Relaxed structures: Pd(001) on TiN(001) (rock salt structure)

The metal film is strained to fit the substrate, and the learned potential PET-MAD placed it. DFT then relaxed the substrate's upper half and the film's two nearest planes, with the rest of the film rigid.

The substrate's slab alone (32 N and 32 Ti atoms), relaxed in r2SCAN+rVV10:
64
Lattice="5.9753 5.9753 0 -5.9753 5.9753 0 0 0 25.4915" pbc="T T F"
N 0 0 5.5
N -2.988 2.987 5.5
N 0 2.987 5.5
N 2.987 2.987 5.5
N -2.988 5.975 5.5
N 0 5.975 5.5
N 2.987 5.975 5.5
N 0 8.963 5.5
Ti -1.494 1.493 5.66
Ti 1.494 1.493 5.66
Ti -4.482 4.481 5.66
Ti -1.494 4.481 5.66
Ti 1.494 4.481 5.66
Ti 4.481 4.481 5.66
Ti -1.494 7.469 5.66
Ti 1.493 7.469 5.66
Ti 0 0 7.657
N -1.494 1.494 7.657
N 1.494 1.494 7.657
Ti -2.988 2.988 7.657
Ti 0 2.988 7.657
Ti 2.988 2.988 7.657
N -4.481 4.481 7.657
N -1.494 4.481 7.657
N 1.494 4.481 7.657
N 4.481 4.481 7.657
Ti -2.988 5.975 7.657
Ti 0 5.975 7.657
Ti 2.988 5.975 7.657
N -1.494 7.469 7.657
N 1.494 7.469 7.657
Ti 0 8.963 7.657
Ti -1.493 1.494 9.727
Ti 1.494 1.494 9.727
Ti -4.481 4.481 9.727
Ti -1.493 4.481 9.727
Ti 1.494 4.481 9.727
Ti 4.482 4.481 9.727
Ti -1.493 7.469 9.727
Ti 1.494 7.469 9.727
N 0.001 0 9.784
N -2.987 2.988 9.784
N 0 2.988 9.784
N 2.988 2.988 9.784
N -2.987 5.975 9.784
N 0 5.975 9.784
N 2.988 5.975 9.784
N 0.001 8.963 9.784
Ti 0.001 0 11.759
Ti -2.987 2.988 11.759
Ti 0.001 2.988 11.759
Ti 2.988 2.988 11.759
Ti -2.987 5.975 11.759
Ti 0.001 5.975 11.759
Ti 2.988 5.975 11.759
Ti 0.001 8.963 11.759
N -1.493 1.494 11.915
N 1.494 1.494 11.915
N -4.481 4.482 11.915
N -1.493 4.482 11.915
N 1.494 4.482 11.915
N 4.482 4.482 11.915
N -1.493 7.469 11.915
N 1.494 7.469 11.915

The strained film alone (36 Pd atoms), relaxed in r2SCAN+rVV10:
36
Lattice="5.9753 5.9753 0 -5.9753 5.9753 0 0 0 25.4915" pbc="T T F"
Pd 0.873 2.898 14.362
Pd -1.119 4.89 14.362
Pd 2.865 4.89 14.362
Pd -3.11 6.881 14.362
Pd 0.873 6.881 14.362
Pd 4.857 6.881 14.362
Pd -1.119 8.873 14.362
Pd 2.865 8.873 14.362
Pd 0.873 10.865 14.362
Pd 0.874 0.907 16.205
Pd -1.118 2.898 16.205
Pd 2.865 2.898 16.205
Pd -3.11 4.89 16.205
Pd 0.874 4.89 16.205
Pd 4.857 4.89 16.205
Pd -1.118 6.882 16.205
Pd 2.865 6.882 16.205
Pd 0.874 8.873 16.205
Pd 0.875 2.9 18.05
Pd -1.117 4.891 18.05
Pd 2.867 4.891 18.05
Pd -3.108 6.883 18.05
Pd 0.875 6.883 18.05
Pd 4.859 6.883 18.05
Pd -1.117 8.875 18.05
Pd 2.867 8.875 18.05
Pd 0.875 10.867 18.05
Pd 0.875 0.908 19.996
Pd -1.117 2.9 19.996
Pd 2.867 2.9 19.996
Pd -3.108 4.891 19.996
Pd 0.875 4.891 19.996
Pd 4.859 4.891 19.996
Pd -1.117 6.883 19.996
Pd 2.867 6.883 19.996
Pd 0.875 8.875 19.996
